Relaxed structures from a DFT study of SiH3N(CH3)2 adsorbed on Ni/Si-terminated NiSi(111) precovered with 1.7 CH2CHCH2 per nm²

They can include metastable forms and reference structures, such as a clean host or a free molecule. Learned potentials proposed many of the starting structures, and made any amorphous part.

A slab (C8H19NNi42Si49), relaxed in rev-vdW-DF2 with the first 51 atoms held:
119
Lattice="12.2077 0 0 -3.6401 9.4845 0 0 0 30" pbc="T T F"
Si 10.925 0.632 6
Si 5.643 3.794 6
Si 0.36 6.955 6
Ni 10.224 2.833 6.214
Ni 4.942 5.995 6.214
Ni -0.341 9.156 6.214
Si 5.426 0.475 6.349
Si 0.144 3.637 6.349
Si 7.069 6.798 6.349
Si 1.746 1.488 6.425
Si 8.671 4.65 6.425
Si 3.389 7.811 6.425
Ni 3.874 2.291 6.56
Ni -1.409 5.453 6.56
Ni 5.516 8.614 6.56
Si 8.455 1.331 6.774
Si 3.172 4.492 6.774
Si -2.11 7.654 6.774
Ni 6.365 2.25 7.511
Ni 1.083 5.412 7.511
Ni 8.008 8.573 7.511
Ni -0.119 1.743 7.78
Ni 6.806 4.905 7.78
Ni 1.523 8.066 7.78
Si 9.998 2.662 8.517
Si 4.716 5.824 8.517
Si -0.567 8.985 8.517
Ni 2.372 1.702 8.731
Ni 9.297 4.863 8.731
Ni 4.015 8.025 8.731
Si 6.102 0.357 8.942
Si 4.499 2.505 8.866
Si 0.82 3.518 8.942
Si -0.783 5.667 8.866
Si 7.745 6.68 8.942
Si 6.142 8.828 8.866
Ni 8.229 1.16 9.077
Ni 2.947 4.321 9.077
Ni -2.336 7.483 9.077
Si 0.603 0.2 9.291
Si 7.528 3.361 9.291
Si 2.246 6.522 9.291
Ni 10.721 1.119 10.028
Ni 5.438 4.28 10.028
Ni 0.156 7.441 10.028
Ni 4.236 0.612 10.296
Ni -1.046 3.773 10.296
Ni 5.879 6.934 10.296
Si 2.147 1.531 11.033
Si 9.072 4.692 11.033
Si 3.789 7.854 11.033
Ni 6.722 0.58 11.23
Ni 8.368 6.884 11.231
Ni 1.447 3.742 11.267
Si 8.851 1.338 11.426
Si 3.596 4.503 11.429
Si -0.109 5.545 11.428
Si -1.711 7.662 11.429
Si 5.198 2.372 11.499
Si 6.833 8.69 11.483
Ni 0.418 0.014 11.573
Ni 7.326 3.181 11.594
Ni 2.039 6.325 11.576
Si -0.292 2.235 11.714
Si 1.374 8.557 11.73
Si 6.595 5.396 11.777
Ni 9.722 3.097 12.595
Ni 4.486 6.306 12.55
Ni -0.787 9.409 12.586
Ni 3.296 2.587 12.841
Ni -1.984 5.756 12.821
Ni 4.95 8.945 12.858
Si 6.56 0.32 13.645
Ni 0.475 5.583 13.636
Si 8.216 6.563 13.625
Ni 5.788 2.552 13.73
Si 1.236 3.364 13.655
Ni 7.525 8.848 13.688
Ni -0.539 1.884 13.842
Ni 1.242 8.124 13.865
Si 1.078 0.39 14.037
Si 7.923 3.567 14.044
Si 4.217 4.362 14.028
Ni 6.34 5.131 13.957
Si 2.59 6.284 13.953
Si -0.925 7.412 14.04
Si 9.589 1.09 14.105
Si 4.186 0.908 14.243
Si 5.899 7.332 14.202
Si -1.187 4.096 14.256
C 1.941 0.044 15.766
C 8.964 1.695 15.829
C 8.787 3.22 15.779
C -1.531 7.999 15.783
C 3.269 0.802 15.931
C 10.105 3.996 15.944
H -2.488 7.51 16.028
H 8.013 1.2 16.077
H 3.084 1.845 16.24
H 9.9 5.034 16.256
H 1.229 0.365 16.548
H 8.06 3.553 16.541
H -0.784 7.686 16.536
H 9.712 1.397 16.586
H 3.899 0.329 16.706
H 10.741 3.534 16.72
H 0.671 5.824 16.971
H 1.839 4.63 17.59
H 2.256 6.371 17.565
C 1.44 5.656 17.748
H -1.085 5.232 18.602
N 0.876 5.847 19.075
H -0.047 3.922 19.23
C -0.281 5.004 19.323
H 2.737 7.462 19.933
H -0.676 5.18 20.334
Si 1.883 6.331 20.398
H 2.799 5.258 20.918
H 0.987 6.744 21.516

A slab (C6H10Ni42Si48), relaxed in rev-vdW-DF2 with the first 51 atoms held:
106
Lattice="12.2077 0 0 -3.6401 9.4845 0 0 0 25" pbc="T T F"
Si 10.925 0.632 6
Si 5.643 3.794 6
Si 0.36 6.955 6
Ni 10.224 2.833 6.214
Ni 4.942 5.995 6.214
Ni -0.341 9.156 6.214
Si 5.426 0.475 6.349
Si 0.144 3.637 6.349
Si 7.069 6.798 6.349
Si 1.746 1.488 6.425
Si 8.671 4.65 6.425
Si 3.389 7.811 6.425
Ni 3.874 2.291 6.56
Ni -1.409 5.453 6.56
Ni 5.516 8.614 6.56
Si 8.455 1.331 6.774
Si 3.172 4.492 6.774
Si -2.11 7.654 6.774
Ni 6.365 2.25 7.511
Ni 1.083 5.412 7.511
Ni 8.008 8.573 7.511
Ni -0.119 1.743 7.78
Ni 6.806 4.905 7.78
Ni 1.523 8.066 7.78
Si 9.998 2.662 8.517
Si 4.716 5.824 8.517
Si -0.567 8.985 8.517
Ni 2.372 1.702 8.731
Ni 9.297 4.863 8.731
Ni 4.015 8.025 8.731
Si 6.102 0.357 8.942
Si 4.499 2.505 8.866
Si 0.82 3.518 8.942
Si -0.783 5.667 8.866
Si 7.745 6.68 8.942
Si 6.142 8.828 8.866
Ni 8.229 1.16 9.077
Ni 2.947 4.321 9.077
Ni -2.336 7.483 9.077
Si 0.603 0.2 9.291
Si 7.528 3.361 9.291
Si 2.246 6.522 9.291
Ni 10.721 1.119 10.028
Ni 5.438 4.28 10.028
Ni 0.156 7.441 10.028
Ni 4.236 0.612 10.296
Ni -1.046 3.773 10.296
Ni 5.879 6.934 10.296
Si 2.147 1.531 11.033
Si 9.072 4.692 11.033
Si 3.789 7.854 11.033
Ni 6.724 0.561 11.232
Ni 1.44 3.742 11.229
Ni 8.372 6.904 11.264
Si 8.853 1.337 11.429
Si 3.569 4.5 11.425
Si -1.687 7.666 11.426
Si 6.817 8.707 11.427
Si 5.191 2.369 11.48
Si -0.084 5.536 11.496
Ni 0.398 0.004 11.579
Ni 7.343 3.176 11.572
Ni 2.045 6.343 11.595
Si -0.266 2.235 11.728
Si 6.634 5.396 11.712
Si 1.313 8.558 11.777
Ni 9.78 3.085 12.582
Ni 4.44 6.257 12.595
Ni -0.797 9.467 12.552
Ni -1.986 5.747 12.837
Ni 4.942 8.915 12.819
Ni 3.31 2.622 12.856
Si 6.572 0.239 13.624
Si 1.28 3.483 13.642
Si 8.162 6.525 13.647
Ni 7.4 8.743 13.636
Ni 5.883 2.525 13.687
Ni 0.507 5.714 13.73
Ni 6.388 5.046 13.84
Ni -0.397 1.797 13.863
Si 9.642 1.09 14.031
Si 8.004 3.552 14.032
Si 2.642 6.731 14.045
Si -1.066 7.521 14.021
Ni 1.055 8.29 13.956
Si -2.696 9.436 13.96
Si 4.307 4.255 14.102
Si 4.258 1.008 14.199
Si -1.095 4.069 14.237
Si 5.741 7.256 14.255
C 9.037 1.677 15.774
C 8.87 3.205 15.761
C 3.684 4.859 15.828
C 3.509 6.384 15.78
C 10.197 3.963 15.926
C 4.827 7.16 15.944
H 8.083 1.186 16.021
H 2.732 4.365 16.075
H 10.012 5.006 16.235
H 4.623 8.199 16.253
H 9.789 1.358 16.521
H 8.158 3.526 16.542
H 2.783 6.718 16.543
H 4.432 4.558 16.584
H 10.829 3.492 16.699
H 5.463 6.703 16.722
